Relaxed surfaces of Ti4PdTe8 (P3m1)

Miller indices refer to the conventional cell with roughly a = 7.9 Å, c = 6.6 Å. A slab's termination, or an adsorbate's site, needn't be the most stable one. Unless it was free, the lattice is the bulk crystal's, which may come from another functional.

A (0001) slab (2 Pd, 16 Te and 8 Ti atoms), relaxed in RPBE with the first 10 atoms held:
26
Lattice="7.8976 0 0 -3.9488 6.8396 0 0 0 25.7696" pbc="T T F"
Te 0 2.067 10.687
Te 3.949 2.28 10.698
Te -2.159 5.806 10.687
Te 2.159 5.806 10.687
Pd 0 4.56 11.438
Te 2.05 1.183 14.349
Te 5.848 1.183 14.349
Te 3.949 4.473 14.349
Te 0 4.56 14.331
Ti 0 0 15.697
Te 2.054 1.186 7.342
Te 5.843 1.186 7.342
Te 3.949 4.467 7.342
Te 0 4.56 7.379
Ti 0 0 8.688
Ti -1.889 3.469 9.147
Ti 1.889 3.469 9.147
Ti 0 6.741 9.147
Ti 3.949 0.028 16.079
Ti 1.999 3.406 16.079
Ti 5.899 3.406 16.079
Pd 0 4.56 17.595
Te 0 1.996 17.732
Te -2.221 5.842 17.732
Te 2.221 5.842 17.732
Te 3.949 2.28 17.771

A (0001) slab (2 Pd, 16 Te and 8 Ti atoms), relaxed in RPBE with the first 13 atoms held:
26
Lattice="7.8976 0 0 -3.9488 6.8396 0 0 0 25.7696" pbc="T T F"
Te 2.054 1.186 6.092
Te 5.843 1.186 6.092
Te 3.949 4.467 6.092
Te 0 4.56 6.129
Ti 0 0 7.438
Ti -1.889 3.469 7.897
Ti 1.889 3.469 7.897
Ti 0 6.741 7.897
Te 0 2.067 9.437
Te 3.949 2.28 9.448
Te -2.159 5.806 9.437
Te 2.159 5.806 9.437
Pd 0 4.56 10.188
Te 0 4.56 13.063
Te 1.967 1.136 13.165
Te 5.931 1.136 13.165
Te 3.949 4.568 13.165
Ti 0 0 14.848
Ti 3.949 0.158 14.821
Ti 2.111 3.341 14.821
Ti 5.787 3.341 14.821
Pd 0 4.56 15.762
Te 3.949 2.28 16.623
Te 0 2.09 16.665
Te -2.139 5.795 16.665
Te 2.139 5.795 16.665

A (0001) slab with Cl added as an adsorbate (1 Cl, 2 Pd, 16 Te and 8 Ti atoms), relaxed in RPBE with the first 13 atoms held:
27
Lattice="7.8976 0 0 -3.9488 6.8396 0 0 0 25.7696" pbc="T T F"
Te 3.949 2.28 6.749
Te 0 1.996 6.787
Te -2.221 5.842 6.787
Te 2.221 5.842 6.787
Pd 0 4.56 6.925
Ti 3.949 0.028 8.441
Ti 1.999 3.406 8.441
Ti 5.899 3.406 8.441
Ti 0 0 8.822
Te 2.05 1.183 10.171
Te 5.848 1.183 10.171
Te 3.949 4.473 10.171
Te 0 4.56 10.188
Pd -0.001 4.559 13.006
Te -0.002 2.053 13.828
Te 3.947 2.279 13.832
Te -2.172 5.811 13.828
Te 2.169 5.812 13.828
Ti -1.817 3.511 15.238
Ti 1.813 3.511 15.238
Ti -0.002 6.654 15.238
Te 2.084 1.203 17.047
Te 5.807 1.204 17.051
Te 3.947 4.427 17.051
Te -0.002 4.559 17.083
Ti 3.946 6.838 18.142
Cl 0.005 0.003 20.366

A (0001) slab with Cl added as an adsorbate (1 Cl, 2 Pd, 16 Te and 8 Ti atoms), relaxed in RPBE with the first 13 atoms held:
27
Lattice="7.8976 0 0 -3.9488 6.8396 0 0 0 25.7696" pbc="T T F"
Te 3.949 2.28 6.749
Te 0 1.996 6.787
Te -2.221 5.842 6.787
Te 2.221 5.842 6.787
Pd 0 4.56 6.925
Ti 3.949 0.028 8.441
Ti 1.999 3.406 8.441
Ti 5.899 3.406 8.441
Ti 0 0 8.822
Te 2.05 1.183 10.171
Te 5.848 1.183 10.171
Te 3.949 4.473 10.171
Te 0 4.56 10.188
Pd 0.106 4.619 13.01
Te 2.303 5.889 13.618
Te 0.185 2.163 13.947
Te 4.089 2.359 13.89
Te -1.982 5.911 13.949
Ti -1.752 3.542 15.397
Ti 2.026 3.713 15.365
Ti 0.28 6.736 15.364
Ti 3.75 6.72 15.772
Te 2.092 1.205 16.796
Te 5.927 1.249 17.231
Te 4.047 4.502 17.233
Te 0.121 4.628 17.174
Cl 2.251 1.295 19.24
